Relaxed surfaces of SrSi4Y3 (Pmmn)

Miller indices refer to the conventional cell with roughly a = 4.4 Å, b = 3.9 Å, c = 21.8 Å. A slab's termination, or an adsorbate's site, needn't be the most stable one. Unless it was free, the lattice is the bulk crystal's, which may come from another functional.

A (001) slab (8 Si, 2 Sr and 6 Y atoms), relaxed in r2SCAN:
16
Lattice="3.8726 0 0 0 4.3648 0 0 0 34.6281" pbc="T T F"
Sr 2.904 3.274 7.642
Si 0.968 1.091 8.759
Si 2.904 1.091 10.257
Y 0.968 3.274 10.888
Y 2.904 1.091 13.209
Si 0.968 3.274 13.884
Si 2.904 3.274 15.484
Y 0.968 1.091 16.153
Y 2.904 3.274 18.475
Si 0.968 1.091 19.144
Si 2.904 1.091 20.744
Y 0.968 3.274 21.419
Y 2.904 1.091 23.74
Si 0.968 3.274 24.371
Si 2.904 3.274 25.869
Sr 0.968 1.091 26.986

A (112) slab (32 Si, 8 Sr and 24 Y atoms), relaxed in r2SCAN:
64
Lattice="5.8351 0 0 -0.6948 22.606 0 0 0 25.0061" pbc="T T F"
Sr 1.79 22.178 7.496
Si 4.739 21.342 7.742
Si 3.756 5.301 7.79
Si 2.187 10.661 7.886
Y 0.832 5.908 8.032
Si 0.555 16.083 7.95
Y 5.076 11.323 8.119
Y 3.446 16.753 8.172
Sr 5.314 2.401 8.251
Si 2.394 3.494 8.629
Y 3.69 8.113 8.665
Si 0.773 8.853 8.721
Y 2.064 13.551 8.748
Y 0.415 18.974 8.74
Si 4.985 14.286 8.806
Si 3.318 19.676 8.773
Si 1.122 4.469 10.566
Si 5.323 9.922 10.648
Si 2.082 20.724 10.61
Y 4.028 5.097 10.713
Si 3.699 15.396 10.725
Y 2.396 10.601 10.82
Sr 4.974 21.76 10.794
Y 0.759 16.066 10.896
Sr 2.729 1.615 11.205
Y 1.092 7.345 11.357
Y 5.324 12.828 11.432
Si 5.649 2.6 11.512
Y 3.685 18.298 11.493
Si 4.026 8.001 11.555
Si 2.404 13.479 11.631
Si 0.767 18.956 11.681
Si 4.374 3.65 13.326
Si 2.736 9.127 13.375
Y 1.456 4.308 13.513
Si 1.114 14.605 13.451
Si -0.508 20.006 13.494
Y -0.183 9.778 13.574
Y 4.048 15.261 13.649
Sr 2.411 20.991 13.801
Y 4.381 6.54 14.11
Sr 0.167 0.846 14.212
Y 2.744 12.005 14.186
Si 1.441 7.21 14.281
Y 1.112 17.509 14.293
Si 3.059 1.882 14.396
Si -0.183 12.684 14.359
Si 4.019 18.137 14.44
Si 1.822 2.931 16.233
Si 0.155 8.32 16.2
Y 4.725 3.632 16.266
Y 3.077 9.055 16.258
Si 4.367 13.753 16.285
Y 1.451 14.493 16.341
Si 2.747 19.112 16.377
Y 1.694 5.853 16.834
Sr -0.173 20.205 16.755
Y 0.064 11.283 16.887
Y 4.308 16.698 16.974
Si 4.585 6.523 17.056
Si 2.953 11.945 17.12
Si 1.384 17.305 17.216
Si 0.401 1.264 17.264
Sr 3.351 0.428 17.51

A (113) slab (32 Si, 8 Sr and 24 Y atoms), relaxed in r2SCAN with the first 26 atoms held:
64
Lattice="5.8351 0 0 1.8754 23.5157 0 0 0 26.0033" pbc="T T F"
Si 4.619 12.199 10.98
Si 4.967 4.862 11.179
Y 1.702 12.819 11.226
Y 6.252 9.549 11.484
Si 2.987 17.621 11.577
Si 3.334 10.177 11.734
Y 5.904 18.249 11.827
Y 4.619 14.979 12.085
Si 7.189 22.935 12.132
Si 1.702 15.599 12.332
Sr 2.396 0.387 12.517
Y 2.987 20.402 12.684
Si 5.904 20.997 12.92
Si 3.682 5.731 13.083
Y 0.764 6.325 13.32
Sr 5.314 2.824 13.486
Si 2.049 11.129 13.672
Si 2.396 3.792 13.871
Y 4.967 11.748 13.918
Y 3.682 8.478 14.176
Si 6.252 16.55 14.269
Si 0.764 9.107 14.426
Y 3.334 17.178 14.519
Y 2.049 13.908 14.777
Si 4.619 21.865 14.824
Si 4.967 14.528 15.023
Si 3.055 7.966 7.731
Sr 4.592 5.195 7.874
Y 5.966 8.532 8.029
Si 1.477 13.219 8.318
Si 1.689 6.099 8.396
Y 4.369 13.851 8.618
Y 2.995 10.634 8.867
Si 5.679 18.597 8.914
Si 5.914 11.338 8.993
Y 2.738 19.252 9.225
Si 2.186 0.363 9.421
Sr 5.07 1.246 9.447
Y 1.362 15.992 9.461
Si 4.283 16.712 9.586
Y 5.559 21.401 10.035
Si 2.635 22.098 10.212
Si 6.255 6.823 10.399
Sr 2.042 3.848 10.604
Y 3.331 7.414 10.625
Y 6.255 19.313 15.379
Sr 7.544 22.88 15.399
Si 3.331 19.904 15.604
Si 1.116 4.63 15.791
Y 4.027 5.326 15.968
Si 5.303 10.016 16.418
Y 2.389 10.736 16.542
Sr 2.641 1.965 16.556
Si 5.524 2.849 16.583
Y 1.012 7.476 16.779
Si 3.672 15.389 17.01
Si 3.907 8.13 17.09
Y 6.591 16.094 17.136
Y 5.217 12.877 17.385
Si 2.062 20.628 17.607
Si 2.273 13.508 17.685
Y 3.62 18.195 17.974
Sr 4.994 21.532 18.129
Si 6.531 18.762 18.273

A (111) slab (32 Si, 8 Sr and 24 Y atoms), relaxed in r2SCAN with the first 24 atoms held:
64
Lattice="5.8351 0 0 2.5702 22.0422 0 0 0 26.6194" pbc="T T F"
Si 1.111 4.21 11.32
Y 4.029 4.844 11.404
Y 1.111 7.142 11.708
Si 4.029 7.812 11.797
Si 5.314 19.9 11.939
Sr 8.232 20.932 12.076
Sr 2.744 1.49 12.42
Si 5.661 2.523 12.557
Si 6.947 14.611 12.699
Y 4.029 15.281 12.787
Y 6.947 17.579 13.092
Si 4.029 18.212 13.176
Si 2.744 9.208 13.443
Y 5.661 9.869 13.531
Y 2.744 12.173 13.837
Si 5.661 12.834 13.924
Si 4.376 3.83 14.191
Y 1.459 4.464 14.275
Y 4.376 6.761 14.58
Si 1.459 7.431 14.669
Si 2.744 19.52 14.81
Sr 5.661 20.552 14.947
Sr 0.174 1.11 15.292
Si 3.091 2.142 15.429
Si 2.21 9.953 7.816
Y 5.097 10.645 7.953
Y 2.17 12.891 8.247
Si 5.119 13.605 8.3
Si 3.757 4.623 8.466
Y 0.84 5.26 8.613
Sr 5.046 21.119 8.796
Y 3.701 7.519 8.92
Si 6.626 8.262 8.882
Si 7.997 20.256 9.072
Sr 5.314 1.849 9.325
Si 2.4 2.954 9.561
Si 3.687 14.951 9.767
Y 6.588 15.662 10.004
Si 6.572 18.682 10.234
Y 3.659 17.982 10.254
Si 5.332 9.569 10.632
Y 2.398 10.269 10.727
Y 5.312 12.532 11.021
Si 2.408 13.23 11.11
Si 4.363 14.229 15.513
Y 7.307 14.928 15.606
Y 4.368 17.207 15.957
Si 7.267 17.864 16.036
Y 3.109 9.49 16.338
Si 6.015 8.772 16.391
Y 6.019 11.801 16.622
Si 3.087 12.491 16.844
Si 1.822 3.384 17.122
Y 4.728 4.099 17.104
Y 1.714 6.387 17.35
Si 4.61 7.096 17.487
Si 5.982 19.075 17.813
Sr 3.069 20.183 18.056
Si 0.397 1.824 18.299
Si 1.659 13.809 18.328
Y 4.614 14.523 18.39
Sr 3.349 0.954 18.562
Y 7.546 16.741 18.71
Si 4.62 17.389 18.884

A (111) slab (32 Si, 8 Sr and 24 Y atoms), relaxed in r2SCAN with the first 24 atoms held:
64
Lattice="5.8351 0 0 2.5702 22.0422 0 0 0 26.7453" pbc="T T F"
Si 2.744 9.208 11.316
Y 5.661 9.869 11.404
Y 2.744 12.173 11.71
Si 5.661 12.834 11.797
Si 4.376 3.83 12.065
Y 1.459 4.464 12.149
Y 4.376 6.761 12.453
Si 1.459 7.431 12.542
Si 2.744 19.52 12.684
Sr 5.661 20.552 12.82
Sr 0.174 1.11 13.165
Si 3.091 2.142 13.302
Si 4.376 14.23 13.443
Y 7.294 14.9 13.532
Y 4.376 17.198 13.837
Si 7.294 17.832 13.921
Si 6.009 8.827 14.188
Y 3.091 9.488 14.276
Y 6.009 11.793 14.581
Si 3.091 12.454 14.669
Si 1.806 3.449 14.936
Y 4.724 4.083 15.02
Y 1.806 6.38 15.325
Si 4.724 7.051 15.414
Si 3.834 14.872 7.793
Y 6.71 15.572 7.924
Y 3.773 17.792 8.192
Si 6.69 18.469 8.192
Si 5.443 9.511 8.49
Y 2.5 10.201 8.623
Y 5.333 12.484 8.937
Si 2.417 13.219 8.893
Si 1.175 4.236 9.209
Y 4.093 4.877 9.352
Si 4.037 7.855 9.602
Y 1.117 7.126 9.659
Si 5.326 19.833 9.668
Sr 8.231 20.9 9.674
Sr 2.726 1.536 10.066
Si 5.652 2.569 10.315
Si 6.967 14.573 10.628
Y 4.019 15.273 10.717
Y 6.95 17.557 10.978
Si 4.047 18.218 11.071
Si 5.996 19.124 15.579
Sr 3.099 20.203 15.78
Sr 3.435 0.702 16.137
Si 0.491 1.806 16.209
Y 4.735 14.547 16.33
Si 1.812 13.807 16.386
Y 7.651 16.858 16.703
Si 4.736 17.517 16.91
Si 3.425 8.423 17.123
Y 6.347 9.157 17.069
Y 3.343 11.452 17.364
Si 6.23 12.153 17.492
Si 5.065 3.041 17.905
Y 2.138 3.746 17.87
Y 4.96 6.05 18.106
Si 2.022 6.755 18.233
Si 3.301 18.706 18.462
Sr 6.248 19.597 18.888
Si 3.635 1.51 19.111
Sr 0.752 0.513 19.268

A (111) slab (32 Si, 8 Sr and 24 Y atoms), relaxed in r2SCAN:
64
Lattice="5.8351 0 0 2.5702 22.0422 0 0 0 26.542" pbc="T T F"
Sr 2.154 3.035 7.128
Si 5.079 3.806 7.661
Si 6.415 15.318 8.155
Y 3.454 16.01 8.288
Y 6.344 18.223 8.573
Si 3.423 18.897 8.561
Si 2.183 9.989 8.762
Y 5.077 10.677 8.907
Si 4.998 13.667 9.243
Y 2.078 12.944 9.28
Si 3.647 4.664 9.35
Y 0.741 5.31 9.579
Y 3.684 7.585 9.849
Si 6.601 8.327 9.84
Si 7.899 20.243 10.041
Sr 4.97 21.296 10.07
Sr 5.288 1.884 10.188
Si 2.392 2.903 10.522
Si 3.712 15.002 10.998
Y 6.595 15.695 11.096
Y 3.694 17.98 11.363
Si 6.619 18.629 11.463
Si 5.317 9.606 11.597
Y 2.392 10.302 11.686
Y 5.326 12.573 12.028
Si 1.086 4.118 12.228
Si 2.408 13.247 12.151
Y 4.013 4.817 12.308
Y 1.092 7.141 12.632
Si 4.022 7.8 12.727
Si 5.329 19.99 13.063
Sr 8.233 20.985 13.135
Sr 2.742 1.438 13.407
Si 5.647 2.433 13.479
Si 6.953 14.623 13.815
Y 4.049 15.282 13.91
Y 6.962 17.606 14.234
Si 4.054 18.305 14.314
Si 2.732 9.176 14.391
Y 5.65 9.85 14.514
Y 2.749 12.121 14.856
Si 5.659 12.817 14.945
Si 4.356 3.794 15.079
Y 1.446 4.443 15.179
Y 4.38 6.728 15.446
Si 1.428 7.42 15.544
Si 2.748 19.52 16.02
Sr 5.688 20.539 16.354
Sr 0.171 1.127 16.472
Si 3.076 2.18 16.501
Si 4.375 14.095 16.702
Y 7.292 14.838 16.693
Y 4.399 17.113 16.963
Si 7.328 17.758 17.192
Si 5.978 8.756 17.299
Y 3.063 9.479 17.262
Y 5.898 11.746 17.635
Si 2.957 12.434 17.78
Si 1.717 3.526 17.981
Y 4.632 4.199 17.969
Y 1.687 6.413 18.254
Si 4.561 7.104 18.387
Si 5.896 18.617 18.881
Sr 2.986 19.388 19.415

A (110) slab (32 Si, 8 Sr and 24 Y atoms), relaxed in r2SCAN:
64
Lattice="5.8351 0 0 0 21.851 0 0 0 26.9872" pbc="T T F"
Si 1.224 3.987 7.716
Y 4.132 4.651 7.815
Si 4.198 7.602 7.839
Y 1.237 6.888 7.871
Sr 5.746 20.268 8.719
Sr 2.768 1.299 8.838
Si 5.69 2.438 8.959
Si 2.857 19.482 9.13
Si 2.775 9.083 9.152
Si 5.79 12.821 9.214
Y 5.691 9.804 9.288
Y 2.846 12.117 9.258
Si 4.364 14.328 10.508
Si 1.424 18.095 10.512
Si 4.408 3.83 10.61
Y 1.477 4.494 10.609
Y 4.344 17.411 10.636
Y 4.377 6.8 10.682
Si 1.494 7.506 10.695
Y 1.438 15.063 10.656
Sr 0.164 1.257 11.913
Si 3.088 2.287 11.985
Si 0.182 19.548 12.039
Sr 3.082 20.603 11.999
Si 0.184 9.079 12.085
Y 3.101 9.761 12.069
Y 0.167 12.072 12.053
Si 3.092 12.779 12.067
Y 4.71 15.061 13.438
Si 1.823 3.784 13.494
Y 4.737 4.452 13.516
Y 1.82 6.79 13.549
Si 4.735 7.465 13.532
Si 1.795 14.386 13.455
Y 1.793 17.399 13.472
Si 4.707 18.067 13.493
Si 0.513 2.303 14.948
Si 3.438 9.072 14.92
Y 0.528 9.779 14.934
Y 3.429 12.09 14.919
Si 0.511 12.772 14.902
Sr 3.448 1.248 14.988
Si 3.442 19.564 15.002
Sr 0.531 20.594 15.075
Y 5.092 6.787 16.332
Si 5.036 14.345 16.292
Y 2.153 15.051 16.305
Y 2.186 4.44 16.351
Y 5.053 17.357 16.378
Si 2.122 18.021 16.377
Si 5.106 3.756 16.475
Si 2.166 7.523 16.479
Y 3.684 9.734 17.73
Y 0.839 12.047 17.699
Si 0.74 9.03 17.773
Si 3.755 12.768 17.836
Si 3.673 2.369 17.858
Si 0.84 19.413 18.028
Sr 3.762 20.552 18.15
Sr 0.784 1.583 18.268
Si 2.332 14.249 19.149
Y 5.293 14.963 19.116
Y 2.398 17.2 19.172
Si 5.306 17.864 19.271

A (110) slab (32 Si, 8 Sr and 24 Y atoms), relaxed in r2SCAN with the first 32 atoms held:
64
Lattice="5.8351 0 0 0 21.851 0 0 0 25.5388" pbc="T T F"
Sr 2.744 1.311 10.597
Si 5.661 2.353 10.597
Si 2.744 9.096 10.597
Y 5.661 9.763 10.597
Y 2.744 12.088 10.597
Si 5.661 12.755 10.597
Si 2.744 19.498 10.597
Sr 5.661 20.54 10.597
Si 4.376 3.863 12.045
Y 1.459 4.503 12.045
Y 4.376 6.82 12.045
Si 1.459 7.496 12.045
Si 4.376 14.355 12.045
Y 1.459 15.031 12.045
Y 4.376 17.348 12.045
Si 1.459 17.988 12.045
Sr 0.174 1.311 13.494
Si 3.091 2.353 13.494
Si 0.174 9.096 13.494
Y 3.091 9.763 13.494
Y 0.174 12.088 13.494
Si 3.091 12.755 13.494
Si 0.174 19.498 13.494
Sr 3.091 20.54 13.494
Si 1.806 3.863 14.942
Y 4.724 4.503 14.942
Y 1.806 6.82 14.942
Si 4.724 7.496 14.942
Si 1.806 14.355 14.942
Y 4.724 15.031 14.942
Y 1.806 17.348 14.942
Si 4.724 17.988 14.942
Sr 5.415 1.415 7.406
Sr 2.497 20.436 7.406
Si 2.532 2.365 7.703
Si 5.45 19.486 7.703
Si 5.461 9.06 7.77
Y 2.513 9.789 7.816
Y 5.431 12.062 7.816
Si 2.543 12.791 7.77
Si 1.098 3.767 9.059
Si 4.033 7.54 9.07
Si 1.115 14.311 9.07
Si 4.015 18.084 9.059
Y 4.019 4.459 9.162
Y 1.104 6.801 9.22
Y 4.022 15.05 9.22
Y 1.102 17.392 9.162
Y 0.532 9.772 16.313
Y 3.449 12.079 16.313
Si 0.511 2.421 16.526
Si 3.438 9.06 16.45
Si 0.521 12.791 16.45
Si 3.429 19.43 16.526
Sr 3.439 1.358 16.655
Sr 0.522 20.493 16.655
Y 2.069 4.618 17.745
Y 4.974 6.853 17.739
Y 2.057 14.998 17.739
Y 4.987 17.233 17.745
Si 4.985 3.951 17.829
Si 2.017 7.576 17.775
Si 4.935 14.275 17.775
Si 2.068 17.9 17.829

A (102) slab (24 Si, 6 Sr and 18 Y atoms), relaxed in r2SCAN with the first 16 atoms held:
48
Lattice="3.8726 0 0 0 23.5302 0 0 0 26.5404" pbc="T T F"
Sr 2.904 0.813 11.77
Y 2.904 6.738 11.753
Y 2.904 12.44 11.826
Y 2.904 18.135 11.901
Si 2.904 3.992 12.85
Si 2.904 9.662 12.935
Si 2.904 15.354 13.011
Si 2.904 20.941 13.13
Si 0.968 2.59 13.411
Si 0.968 8.176 13.529
Si 0.968 13.869 13.605
Si 0.968 19.538 13.69
Y 0.968 5.396 14.64
Y 0.968 11.091 14.715
Y 0.968 16.792 14.787
Sr 0.968 22.717 14.77
Sr 2.904 22.737 7.358
Y 2.904 5.176 7.953
Y 2.904 10.849 8.055
Y 2.904 16.49 8.069
Si 2.904 2.268 8.744
Si 2.904 7.966 8.856
Si 2.904 13.655 8.928
Si 2.904 19.243 8.922
Si 0.968 0.894 9.25
Si 0.968 6.561 9.546
Si 0.968 12.268 9.622
Si 0.968 17.906 9.658
Y 0.968 3.761 10.601
Sr 0.968 21.097 10.57
Y 0.968 9.51 10.7
Y 0.968 15.201 10.768
Y 2.904 8.329 15.772
Y 2.904 14.02 15.84
Y 2.904 19.769 15.939
Sr 2.904 2.433 15.971
Si 2.904 5.624 16.882
Si 2.904 11.262 16.918
Si 2.904 16.969 16.994
Si 2.904 22.636 17.29
Si 0.968 4.287 17.618
Si 0.968 9.876 17.612
Si 0.968 15.564 17.685
Si 0.968 21.262 17.797
Y 0.968 7.04 18.472
Y 0.968 12.681 18.486
Y 0.968 18.354 18.587
Sr 0.968 0.793 19.182
